Relaxed structures from a DFT study of interstitial H in amorphous InGaZnO4

They can include metastable forms and reference structures, such as a clean host or a free molecule. Learned potentials proposed many of the starting structures, and made any amorphous part.

A periodic cell (Ga24HIn24O96Zn24, charge +1), relaxed in r2SCAN:
169
Lattice="12.9342 0 0 0 12.9342 0 0 0 12.9342" pbc="T T T"
O 1.146 1.383 0.035
O 0.477 11.302 0.109
O 12.064 3.217 0.199
O 1.994 4.376 0.245
In 7.718 8.721 0.211
O 11.588 8.638 0.257
In 10.194 11.84 0.295
O 5.34 11.294 0.409
In 10.239 4.076 0.628
O 8.839 2.524 0.944
Zn 3.805 3.751 0.924
O 8.253 5.208 0.856
O 10.912 6.065 0.929
O 0.973 6.942 0.926
O 2.689 9.559 1.089
Zn 7.136 3.566 1.182
Zn 7.093 11.434 1.239
O 11 0.361 1.479
Zn 12.164 1.937 1.642
O 4.621 7.536 1.611
Ga 1.58 10.974 1.568
Zn 2.173 1.304 1.653
O 9.06 8.111 1.831
In 4.641 9.853 1.766
O 2.765 12.386 1.819
Ga 10.75 8.911 1.883
O 6.696 9.53 1.939
In 2.511 7.636 2.021
Zn 12.474 6.325 2.07
O 7.93 12.797 2.144
Ga 8.841 6.313 2.2
O 10.428 10.673 2.247
O 5.683 3.934 2.403
O 3.071 2.807 2.567
In 9.401 1.336 2.691
O 10.757 3.023 2.702
O 0.463 0.992 2.811
Zn 11.973 12.261 2.905
In 5.256 5.914 2.969
O 0.424 10.884 2.988
O 5.223 0.527 3.086
O 11.804 7.978 3.098
O 3.096 5.916 3.235
O 7.229 6.573 3.239
O 0.036 4.961 3.312
Zn 4.926 2.434 3.35
Ga 3.721 12.443 3.38
Zn 7.39 8.621 3.501
In 1.912 4.182 3.64
O 9.733 5.768 3.728
O 4.204 10.684 3.702
Ga 6.909 12.927 3.745
O 2.303 8.702 3.761
O 10.424 12.912 4.13
O 7.797 1.559 4.163
In 11.3 4.213 4.323
In 0.341 9.234 4.306
In 9.649 10.924 4.362
O 7.47 11.26 4.428
Ga 0.97 1.08 4.551
O 2.758 0.405 4.712
O 9.011 8.857 4.655
Zn 7.898 5.533 4.86
In 10.65 7.503 4.854
O 1.001 2.847 5.007
Zn 2.375 6.747 5.064
O 6.199 8.85 5.125
Ga 3.316 9.639 5.103
O 5.447 5.936 5.178
O 11.495 9.828 5.168
O 5.068 2.76 5.331
O 0.538 7.31 5.294
O 12.822 0.114 5.665
O 2.796 4.789 5.728
Ga 6.212 10.838 5.773
O 5.937 12.865 5.765
O 10.974 2.798 5.862
O 7.983 3.939 5.952
Ga 4.618 4.481 5.961
O 11.053 5.651 5.967
O 3.526 7.981 5.983
O 1.653 10.11 6.027
In 7.086 1.985 6.071
Ga 5.276 7.594 6.133
In 10.78 0.628 6.163
In 4.136 0.912 6.272
Zn 7.936 8.566 6.3
O 4.438 10.556 6.346
O 8.069 6.659 6.439
O 9.994 11.495 6.48
Zn 1.007 11.913 6.627
Ga 9.549 3.458 6.829
In 1.489 3.447 6.927
In 12.682 6.527 7.002
O 10.909 8.035 7.027
Ga 11.143 9.956 7.018
O 8.94 1.647 7.104
O 7.252 10.127 7.249
O 2.752 12.553 7.457
O 3.295 2.455 7.583
Zn 9.77 6.476 7.604
O 5.429 4.586 7.657
Ga 1.265 9.394 7.759
O 5.856 1.63 7.933
O 5.735 7.636 7.949
O 12.756 10.684 7.878
Zn 8.692 11.261 7.89
O 0.662 1.836 8.002
O 0.554 4.907 7.974
Ga 3.724 11.066 7.98
In 7.031 5.949 8.222
O 9.594 4.582 8.312
O 0.719 7.791 8.309
O 10.984 0.479 8.512
Ga 4.829 3.058 8.491
Zn 2.188 0.997 8.749
O 2.687 9.82 8.829
O 10.234 10.199 8.763
Zn 9.143 1.184 9.014
O 8.541 7.194 8.969
O 5.216 11.337 8.953
Zn 6.102 0.1 9.053
In 6.124 9.378 9.089
O 8.004 12.557 9.104
Ga 12.313 1.59 9.266
In 11.62 11.602 9.573
Zn 0.366 4.449 9.816
O 11.737 3.204 9.9
Ga 10.03 3.938 10.033
Zn 0.157 7.543 10.111
In 9.52 8.625 10.051
O 0.081 0.095 10.216
O 4.503 3.305 10.235
O 8.848 2.566 10.263
O 7.767 9.791 10.268
O 3.009 0.722 10.405
O 6.761 5.426 10.369
O 11.247 7.548 10.54
O 1.486 3.103 10.743
H 6.358 6.271 10.664
O 4.924 9.473 10.905
O 0.767 9.171 11.006
In 2.825 9.202 11
In 7.953 11.701 11.043
Ga 3.156 2.401 11.112
O 0.555 5.907 11.052
O 5.986 12.687 11.143
Zn 5.777 4.073 11.474
O 9.898 4.993 11.533
O 11.121 10.844 11.485
O 2.979 11.219 11.595
Ga 4.804 11.256 11.556
In 1.529 12.697 11.706
O 9.262 0.14 11.801
Zn 8.146 5.945 11.877
O 3.15 7.242 11.967
O 9.107 7.689 11.976
Zn 8.503 1.884 12.05
O 6.48 7.321 12.234
Ga 12.541 9.875 12.216
Ga 10.847 7.027 12.266
Zn 5.471 1.153 12.362
O 6.676 2.635 12.395
Ga 1.723 6.05 12.421
Ga 0.785 3.139 12.459
O 3.866 2.064 12.792
Ga 4.81 6.869 12.755
O 4.867 5.052 12.887
O 8.393 10.685 12.877

A periodic cell (Ga24HIn24O96Zn24, charge +1), relaxed in HSE06:
169
Lattice="12.9342 0 0 0 12.9342 0 0 0 12.9342" pbc="T T T"
O 1.175 1.391 0.024
O 0.508 11.313 0.115
O 12.069 3.209 0.213
O 1.975 4.392 0.23
In 7.721 8.695 0.23
O 11.59 8.698 0.29
In 10.172 11.837 0.295
O 5.34 11.27 0.433
In 10.245 4.085 0.589
O 8.852 2.538 0.931
Zn 3.771 3.756 0.909
O 8.272 5.223 0.855
O 10.953 6.059 0.885
O 0.99 6.941 0.935
O 2.701 9.562 1.125
Zn 7.146 3.584 1.165
Zn 7.109 11.406 1.241
O 10.981 0.345 1.481
O 4.611 7.53 1.632
Ga 1.587 10.974 1.581
Zn 2.145 1.302 1.672
Zn 12.129 1.938 1.66
O 9.075 8.086 1.821
In 4.649 9.841 1.782
O 2.754 12.393 1.844
Ga 10.744 8.922 1.919
O 6.698 9.51 1.943
In 2.511 7.639 2.033
Zn 12.484 6.31 2.069
O 7.912 12.803 2.134
Ga 8.813 6.305 2.223
O 10.393 10.673 2.267
O 5.699 3.944 2.412
O 3.058 2.822 2.567
In 9.386 1.336 2.677
O 10.733 3.018 2.709
O 0.447 1 2.823
Zn 11.959 12.254 2.907
In 5.243 5.903 2.975
O 0.405 10.863 2.977
O 5.219 0.531 3.115
O 11.797 7.967 3.109
O 3.088 5.913 3.241
O 7.212 6.565 3.25
Zn 4.92 2.447 3.347
O 0.03 4.942 3.323
Ga 3.726 12.439 3.387
Zn 7.377 8.609 3.513
In 1.909 4.186 3.652
O 9.72 5.772 3.737
O 4.191 10.678 3.694
Ga 6.912 12.93 3.736
O 2.288 8.697 3.767
O 10.406 12.898 4.132
O 7.799 1.549 4.161
In 11.277 4.214 4.311
In 0.336 9.227 4.308
In 9.64 10.921 4.379
O 7.463 11.275 4.439
Ga 0.973 1.085 4.555
O 9.013 8.853 4.648
O 2.76 0.407 4.709
Zn 7.888 5.527 4.887
In 10.649 7.506 4.857
O 1.048 2.841 5.021
Zn 2.379 6.747 5.075
O 6.201 8.852 5.132
Ga 3.309 9.636 5.096
O 5.432 5.944 5.179
O 11.496 9.81 5.171
O 5.074 2.771 5.336
O 0.543 7.315 5.306
O 12.822 0.121 5.662
O 2.804 4.79 5.737
O 10.978 2.782 5.829
Ga 6.212 10.852 5.785
O 5.926 12.876 5.792
O 8.005 3.907 5.936
O 11.061 5.66 5.946
Ga 4.622 4.487 5.97
O 3.53 7.988 5.978
O 1.652 10.107 6.024
In 10.783 0.615 6.141
In 7.092 1.976 6.063
Ga 5.275 7.602 6.132
In 4.133 0.926 6.252
Zn 7.933 8.562 6.287
O 4.435 10.555 6.327
O 8.019 6.65 6.475
O 10.003 11.474 6.484
Zn 0.996 11.907 6.622
Ga 9.56 3.418 6.812
In 1.508 3.448 6.932
In 12.678 6.521 6.991
O 10.875 8.022 7.018
Ga 11.143 9.935 7.019
O 8.957 1.609 7.07
O 7.255 10.128 7.24
O 2.751 12.557 7.434
O 3.321 2.453 7.57
Zn 9.75 6.413 7.577
O 5.431 4.609 7.666
Ga 1.261 9.39 7.749
O 5.9 1.659 7.941
O 12.753 10.675 7.87
Ga 3.712 11.069 7.95
Zn 8.705 11.229 7.906
O 0.686 1.848 8.009
O 0.562 4.909 7.952
O 5.72 7.684 7.956
O 9.676 4.523 8.286
In 6.972 6.009 8.276
O 0.672 7.806 8.297
O 11.009 0.461 8.505
Ga 4.85 3.063 8.483
Zn 2.209 0.99 8.737
O 2.682 9.825 8.812
O 10.254 10.179 8.777
O 5.213 11.356 8.895
Zn 6.119 0.1 9.033
Zn 9.156 1.145 8.98
O 8.581 7.104 9.003
In 6.103 9.427 9.08
O 8.011 12.531 9.112
Ga 12.334 1.574 9.26
In 11.631 11.592 9.565
Zn 0.381 4.447 9.801
O 11.765 3.176 9.912
Ga 10.049 3.883 10.01
In 9.507 8.592 10.028
Zn 0.152 7.562 10.115
O 0.099 0.074 10.201
O 8.873 2.514 10.232
O 4.497 3.308 10.218
O 7.78 9.79 10.214
O 3.001 0.728 10.407
O 6.721 5.486 10.408
O 11.252 7.6 10.59
O 1.489 3.109 10.749
H 6.373 6.333 10.767
O 4.913 9.514 10.878
O 0.598 5.923 11.014
O 0.777 9.18 11.023
In 2.827 9.222 10.983
In 7.936 11.678 11.043
Ga 3.152 2.406 11.102
O 5.978 12.668 11.149
Zn 5.734 4.104 11.475
O 9.868 4.909 11.511
O 11.151 10.895 11.499
O 2.973 11.226 11.601
Ga 4.792 11.263 11.597
In 1.53 12.707 11.702
O 9.2 0.115 11.841
Zn 8.198 5.922 11.845
Zn 8.508 1.896 12.034
O 3.15 7.271 11.97
O 9.1 7.687 11.972
O 6.454 7.354 12.244
Ga 12.556 9.91 12.22
Zn 5.497 1.19 12.322
Ga 10.86 7.129 12.318
O 6.687 2.675 12.37
Ga 1.724 6.067 12.41
Ga 0.782 3.139 12.459
O 3.888 2.089 12.764
Ga 4.796 6.884 12.77
O 4.845 5.073 12.904
O 8.387 10.65 12.864

A periodic cell (Ga24HIn24O96Zn24, charge +1), relaxed in r2SCAN:
169
Lattice="12.9342 0 0 0 12.9342 0 0 0 12.9342" pbc="T T T"
O 8.713 10.671 0.013
O 1.096 1.363 0.058
In 7.594 8.83 0.122
O 12.005 3.131 0.157
O 0.512 11.246 0.166
O 1.917 4.386 0.277
O 11.524 8.681 0.277
In 10.232 4.083 0.63
O 8.292 5.215 0.821
Zn 3.771 3.805 0.932
O 8.845 2.514 0.961
O 10.932 6.064 0.968
O 0.996 7.024 0.951
O 2.854 9.648 1.064
Zn 7.158 3.655 1.181
O 10.983 0.26 1.431
In 4.899 9.896 1.539
Zn 2.188 1.302 1.649
Zn 12.152 1.874 1.624
O 4.734 7.55 1.589
Ga 1.647 10.949 1.617
O 9.005 8.107 1.816
O 2.837 12.388 1.787
In 2.627 7.707 1.94
Ga 10.671 8.912 1.893
Zn 8.268 10.998 1.904
Zn 12.501 6.382 2.085
O 7.879 12.827 2.106
Ga 8.853 6.315 2.168
O 6.874 9.643 2.152
O 5.661 3.931 2.378
O 10.205 10.601 2.499
O 3.077 2.796 2.57
In 9.392 1.314 2.693
O 10.787 2.945 2.72
O 0.452 0.922 2.781
Zn 11.898 12.19 2.903
In 5.267 5.918 2.958
O 0.398 10.857 2.967
O 11.76 8 3.115
O 3.099 5.926 3.165
O 5.197 0.501 3.344
O 0.035 4.953 3.276
O 7.254 6.524 3.263
Zn 4.923 2.447 3.358
Ga 3.707 12.357 3.401
In 1.904 4.182 3.605
Zn 7.426 8.515 3.592
O 4.245 10.615 3.626
O 9.739 5.745 3.708
O 2.253 8.697 3.698
Ga 6.946 12.913 3.698
O 7.769 1.538 4.218
O 10.401 12.899 4.164
In 11.318 4.182 4.309
In 0.315 9.2 4.295
Ga 0.916 1.042 4.528
In 9.682 10.883 4.591
O 7.469 11.343 4.566
O 2.698 0.312 4.701
O 9.015 8.805 4.796
Zn 7.956 5.537 4.882
In 10.652 7.438 4.875
O 1.015 2.806 4.971
Zn 2.341 6.735 4.973
Ga 3.33 9.591 5.017
O 5.449 5.881 5.136
O 6.253 8.812 5.211
O 5.051 2.723 5.33
O 0.522 7.297 5.303
O 11.52 9.805 5.259
O 12.787 0.095 5.673
O 2.772 4.754 5.66
O 11.027 2.804 5.903
Ga 4.585 4.457 5.935
O 11.101 5.602 5.926
O 3.538 7.935 5.87
Ga 6.228 10.756 5.852
O 8.087 3.961 5.972
O 1.676 10.063 5.988
In 7.141 2.09 6.11
Ga 5.27 7.512 6.113
In 10.76 0.653 6.212
In 4.076 0.891 6.207
O 4.434 10.486 6.332
O 5.905 12.765 6.261
Zn 7.941 8.495 6.429
O 8.064 6.577 6.538
O 9.999 11.486 6.617
Zn 1 11.857 6.556
In 1.518 3.406 6.891
Ga 9.64 3.517 6.895
In 12.682 6.47 7.009
O 10.904 7.968 7.085
Ga 11.162 9.881 7.092
O 9.002 1.692 7.185
O 7.231 10.095 7.378
O 2.693 12.503 7.428
O 3.328 2.358 7.601
O 5.306 4.599 7.63
Ga 1.299 9.339 7.716
Zn 9.686 6.593 7.759
O 5.664 7.459 7.906
O 12.797 10.642 7.858
Ga 3.713 11.018 7.924
O 0.671 1.846 8
O 6.13 1.868 7.983
O 0.653 4.893 7.96
Zn 8.72 11.198 8.092
In 6.987 5.825 8.301
O 0.694 7.772 8.305
Zn 6.306 12.904 8.269
O 9.706 4.706 8.351
Ga 4.858 3.047 8.496
O 10.998 0.49 8.56
Zn 2.16 0.932 8.73
O 2.678 9.814 8.817
O 10.302 10.171 8.817
O 8.316 7.59 8.934
Zn 9.067 1.111 9.12
In 6.478 8.924 9.139
O 4.971 11.706 9.063
O 7.903 12.495 9.214
Ga 12.309 1.645 9.259
In 11.731 11.623 9.474
Zn 0.461 4.454 9.801
O 11.8 3.268 9.897
Ga 10.088 4.013 10.068
Zn 0.167 7.544 10.123
O 0.179 0.139 10.163
O 4.496 3.303 10.236
O 7.093 5.141 10.22
In 9.569 8.733 10.196
O 9.021 2.578 10.302
O 3.069 0.711 10.42
O 7.794 9.867 10.412
O 4.926 9.157 10.546
O 11.257 7.565 10.571
Ga 4.301 12.205 10.708
O 1.497 3.039 10.759
O 0.609 5.903 11.04
In 2.892 9.212 10.996
Ga 3.185 2.443 11.148
O 0.836 9.122 11.064
Zn 5.851 4.226 11.32
H 5.364 9.533 11.427
O 11.324 10.905 11.39
In 7.505 11.665 11.372
O 2.98 11.258 11.511
O 5.781 12.818 11.55
O 9.999 5.097 11.553
O 9.009 0.159 11.673
Zn 8.023 6.007 11.708
In 1.415 12.656 11.78
Zn 8.457 1.962 12.033
O 9.074 7.701 11.994
O 3.148 7.285 12.061
Ga 10.764 6.921 12.248
O 6.512 7.25 12.234
Ga 12.586 9.809 12.254
O 6.704 2.814 12.394
Ga 0.75 3.135 12.461
Ga 1.71 6.082 12.458
Zn 5.513 1.406 12.576
O 5.889 10.139 12.638
Ga 4.846 6.829 12.709
O 4.804 5.016 12.793
In 10.311 12.041 12.842
O 3.77 2.076 12.857

A periodic cell (Ga24HIn24O96Zn24, charge +1), relaxed in HSE06:
169
Lattice="12.9342 0 0 0 12.9342 0 0 0 12.9342" pbc="T T T"
O 1.115 1.359 0.04
O 8.704 10.681 0.009
In 7.593 8.833 0.133
O 12.014 3.135 0.177
O 0.545 11.238 0.167
O 1.908 4.392 0.257
O 11.521 8.706 0.284
In 10.238 4.098 0.604
O 8.311 5.213 0.835
Zn 3.748 3.801 0.909
O 10.96 6.06 0.94
O 8.87 2.524 0.951
O 1.022 7.009 0.958
O 2.867 9.642 1.104
Zn 7.166 3.657 1.172
O 10.969 0.244 1.429
In 4.904 9.866 1.548
Zn 12.121 1.877 1.643
O 4.72 7.525 1.604
Ga 1.656 10.944 1.629
Zn 2.166 1.294 1.657
O 9.009 8.095 1.803
O 2.829 12.389 1.808
Ga 10.667 8.908 1.902
Zn 8.266 10.999 1.904
In 2.626 7.703 1.961
Zn 12.511 6.37 2.08
O 7.885 12.829 2.126
Ga 8.827 6.318 2.186
O 6.874 9.638 2.16
O 5.672 3.937 2.383
O 10.185 10.581 2.528
O 3.064 2.807 2.563
In 9.386 1.312 2.692
O 10.767 2.936 2.744
O 0.442 0.931 2.789
Zn 11.89 12.184 2.903
In 5.258 5.905 2.969
O 0.392 10.845 2.965
O 11.758 7.994 3.118
O 3.094 5.918 3.178
O 5.205 0.499 3.342
O 0.032 4.936 3.287
O 7.238 6.526 3.273
Zn 4.911 2.452 3.353
Ga 3.722 12.353 3.402
In 1.903 4.181 3.615
Zn 7.421 8.517 3.608
O 4.239 10.609 3.626
O 9.732 5.76 3.712
O 2.242 8.697 3.705
Ga 6.948 12.911 3.712
O 7.774 1.527 4.23
O 10.394 12.889 4.173
In 11.3 4.193 4.303
In 0.31 9.197 4.296
Ga 0.928 1.042 4.529
In 9.681 10.877 4.607
O 7.468 11.343 4.58
O 2.711 0.315 4.695
O 9.016 8.798 4.811
Zn 7.966 5.543 4.893
In 10.658 7.453 4.876
O 1.06 2.794 4.981
Zn 2.341 6.735 4.984
Ga 3.321 9.593 5.018
O 5.427 5.889 5.139
O 6.257 8.81 5.228
O 5.055 2.732 5.326
O 0.524 7.304 5.311
O 11.519 9.783 5.266
O 12.793 0.109 5.676
O 2.77 4.753 5.667
O 11.041 2.808 5.891
O 8.126 3.948 5.948
Ga 4.579 4.459 5.935
O 11.107 5.622 5.906
O 3.539 7.941 5.864
Ga 6.222 10.753 5.858
O 1.67 10.061 5.99
In 7.157 2.111 6.101
Ga 5.263 7.518 6.115
In 10.767 0.656 6.196
In 4.078 0.897 6.192
O 4.431 10.475 6.333
O 5.88 12.755 6.257
Zn 7.939 8.487 6.44
O 8.019 6.56 6.566
O 10.011 11.474 6.62
Zn 0.989 11.852 6.558
In 1.524 3.407 6.893
Ga 9.66 3.508 6.892
In 12.679 6.47 7
O 10.878 7.964 7.089
Ga 11.16 9.872 7.1
O 9.022 1.689 7.165
O 7.226 10.1 7.384
O 2.689 12.503 7.414
O 3.341 2.354 7.582
O 5.301 4.603 7.628
Zn 9.663 6.57 7.746
Ga 1.293 9.337 7.713
O 0.652 4.895 7.939
O 5.643 7.489 7.913
O 12.791 10.639 7.861
Ga 3.704 11.022 7.912
O 0.688 1.867 8.018
O 6.145 1.877 7.954
Zn 8.725 11.192 8.098
O 9.757 4.69 8.342
In 6.933 5.861 8.327
O 0.658 7.784 8.295
Zn 6.303 12.908 8.255
Ga 4.867 3.041 8.477
O 11.015 0.492 8.562
Zn 2.173 0.928 8.719
O 2.676 9.811 8.805
O 10.311 10.174 8.834
O 8.298 7.604 8.924
Zn 9.075 1.117 9.102
In 6.47 8.953 9.132
O 4.953 11.719 9.051
O 7.904 12.506 9.199
Ga 12.324 1.644 9.265
In 11.735 11.63 9.47
Zn 0.482 4.454 9.788
O 11.818 3.261 9.914
Ga 10.109 4.009 10.065
Zn 0.157 7.557 10.126
O 0.191 0.131 10.156
O 4.501 3.275 10.216
O 7.068 5.161 10.221
In 9.553 8.723 10.178
O 9.041 2.578 10.293
O 3.07 0.704 10.417
O 7.798 9.886 10.387
O 4.929 9.168 10.543
O 11.248 7.591 10.588
Ga 4.296 12.198 10.701
O 1.505 3.043 10.763
O 0.643 5.916 11.014
In 2.893 9.211 10.979
Ga 3.184 2.435 11.137
O 0.845 9.119 11.08
Zn 5.835 4.21 11.314
H 5.361 9.521 11.426
O 11.36 10.955 11.403
In 7.514 11.669 11.355
O 9.987 5.099 11.543
O 2.97 11.252 11.489
O 5.775 12.779 11.561
O 8.995 0.158 11.674
Zn 8.02 6.017 11.707
In 1.412 12.649 11.774
Zn 8.463 1.972 12.023
O 9.064 7.72 11.984
O 3.161 7.294 12.051
Ga 10.751 6.952 12.258
O 6.517 7.244 12.276
Ga 12.592 9.823 12.258
O 6.704 2.804 12.394
Ga 1.719 6.091 12.445
Ga 0.75 3.127 12.459
Zn 5.519 1.388 12.564
Ga 4.845 6.825 12.719
O 5.879 10.098 12.658
O 3.784 2.08 12.835
O 4.794 5.016 12.783
In 10.296 12.052 12.83

A periodic cell (Ga24HIn24O96Zn24, charge -1), relaxed in r2SCAN:
169
Lattice="12.9342 0 0 0 12.9342 0 0 0 12.9342" pbc="T T T"
O 1.099 1.347 0.023
O 5.1 4.885 0.073
O 0.461 11.299 0.148
O 12.005 3.203 0.192
O 11.62 8.625 0.235
O 1.935 4.27 0.335
In 7.761 8.639 0.294
O 5.325 11.275 0.449
In 10.083 11.848 0.403
In 10.179 4.116 0.612
Zn 3.801 3.721 0.889
O 8.295 5.199 0.943
O 10.947 6.059 0.934
O 8.839 2.535 0.99
O 0.903 6.904 0.992
O 2.727 9.56 1.1
Zn 7.101 3.652 1.156
Zn 7.084 11.423 1.267
O 10.999 0.356 1.529
Zn 2.199 1.319 1.601
Ga 1.607 10.954 1.564
Zn 12.138 1.956 1.662
O 4.804 7.512 1.738
In 4.687 9.77 1.772
O 2.768 12.397 1.785
In 2.613 7.562 1.852
O 9.091 8.07 1.889
Ga 10.78 8.864 1.856
O 6.745 9.542 1.997
Zn 12.457 6.28 2.127
O 7.984 12.747 2.188
Ga 8.847 6.273 2.281
O 10.436 10.626 2.265
O 3.128 2.787 2.561
O 5.815 3.933 2.579
In 9.405 1.358 2.724
O 0.491 1.02 2.784
O 10.775 3.015 2.757
Zn 12 12.272 2.929
O 0.458 10.896 2.997
O 5.264 0.508 3.087
In 5.305 5.886 3.069
O 11.812 7.958 3.11
O 3.128 5.873 3.194
Ga 3.744 12.437 3.33
Zn 4.976 2.419 3.36
O 0.064 4.95 3.382
O 7.28 6.568 3.366
Zn 7.404 8.603 3.547
In 1.946 4.159 3.623
O 4.183 10.668 3.638
O 2.328 8.583 3.687
O 9.774 5.767 3.803
Ga 6.94 12.914 3.783
O 7.822 1.544 4.207
In 0.365 9.199 4.237
O 10.432 12.891 4.16
In 11.321 4.197 4.37
In 9.667 10.894 4.365
Ga 1.009 1.078 4.518
O 7.488 11.244 4.453
O 2.799 0.41 4.666
O 9.018 8.834 4.697
In 10.682 7.5 4.892
O 1.057 2.827 5.011
Zn 7.937 5.55 4.979
Zn 2.364 6.772 4.969
Ga 3.331 9.61 5.006
O 5.443 5.941 5.248
O 6.22 8.832 5.17
O 11.512 9.771 5.155
O 5.084 2.769 5.354
O 0.545 7.358 5.363
O 12.844 0.105 5.603
O 2.776 4.799 5.71
Ga 6.258 10.833 5.807
O 5.974 12.886 5.784
O 11.024 2.764 5.902
O 1.682 10.13 5.884
O 8.05 3.929 6.01
Ga 4.582 4.48 5.99
O 11.103 5.634 5.992
O 3.511 7.99 5.966
In 7.125 1.993 6.119
In 10.813 0.591 6.202
In 4.159 0.953 6.24
Ga 5.259 7.603 6.171
O 4.456 10.571 6.239
Zn 7.957 8.544 6.336
O 9.988 11.449 6.482
O 8.043 6.645 6.612
Zn 1.038 11.914 6.561
In 1.494 3.445 6.935
Ga 9.616 3.442 6.886
In 12.677 6.509 7.047
Ga 11.148 9.941 6.999
O 10.82 8.023 7.057
O 8.975 1.643 7.156
O 7.3 10.129 7.268
O 2.764 12.608 7.381
O 3.306 2.462 7.596
Ga 1.275 9.362 7.579
O 5.334 4.612 7.684
Zn 9.735 6.471 7.748
O 12.796 10.68 7.733
Ga 3.762 11.127 7.846
O 5.88 1.66 7.96
O 0.674 1.82 7.993
O 0.623 4.921 8.015
O 5.704 7.683 7.983
Zn 8.749 11.247 7.97
O 9.8 4.568 8.341
O 0.644 7.856 8.289
In 6.919 5.972 8.376
O 11.041 0.406 8.483
Ga 4.832 3.069 8.532
O 2.662 9.924 8.631
Zn 2.209 0.996 8.741
O 10.335 10.204 8.78
O 5.251 11.378 8.812
Zn 6.134 0.118 9.069
Zn 9.246 1.143 9.061
In 6.121 9.425 9.097
O 8.034 12.572 9.144
Ga 12.315 1.542 9.249
O 8.562 7.115 9.228
In 11.894 11.37 9.64
O 11.821 3.165 9.947
Zn 0.392 4.484 9.857
Ga 10.119 3.937 10.076
In 9.615 8.697 10.093
O 0.107 0.078 10.212
O 6.959 5.079 10.217
Zn 0.285 7.711 10.189
O 7.826 9.831 10.179
O 9.012 2.517 10.332
O 4.519 3.248 10.287
O 2.985 0.693 10.412
H 2.143 7.713 10.445
O 11.342 7.578 10.536
O 0.389 9.793 10.636
In 2.7 9.328 10.714
O 1.525 3.134 10.775
O 4.869 9.524 10.82
Ga 3.158 2.362 11.14
O 0.535 5.94 11.113
In 7.952 11.681 11.074
O 5.943 12.636 11.14
Zn 8.095 6.221 11.246
Zn 5.924 4.061 11.404
O 9.987 5.094 11.504
O 10.94 10.931 11.558
O 2.947 11.184 11.59
Ga 4.78 11.213 11.616
In 1.503 12.662 11.718
O 9.108 0.141 11.966
O 9.167 7.725 11.973
Zn 8.486 1.917 12.098
Ga 10.858 6.896 12.198
O 6.513 7.347 12.228
Ga 12.399 9.975 12.22
Zn 5.466 1.116 12.37
O 6.662 2.573 12.437
Ga 0.726 3.09 12.447
Ga 1.668 5.958 12.531
O 3.196 7.01 12.555
O 3.828 1.978 12.829
Ga 4.966 6.709 12.882
O 8.332 10.624 12.899
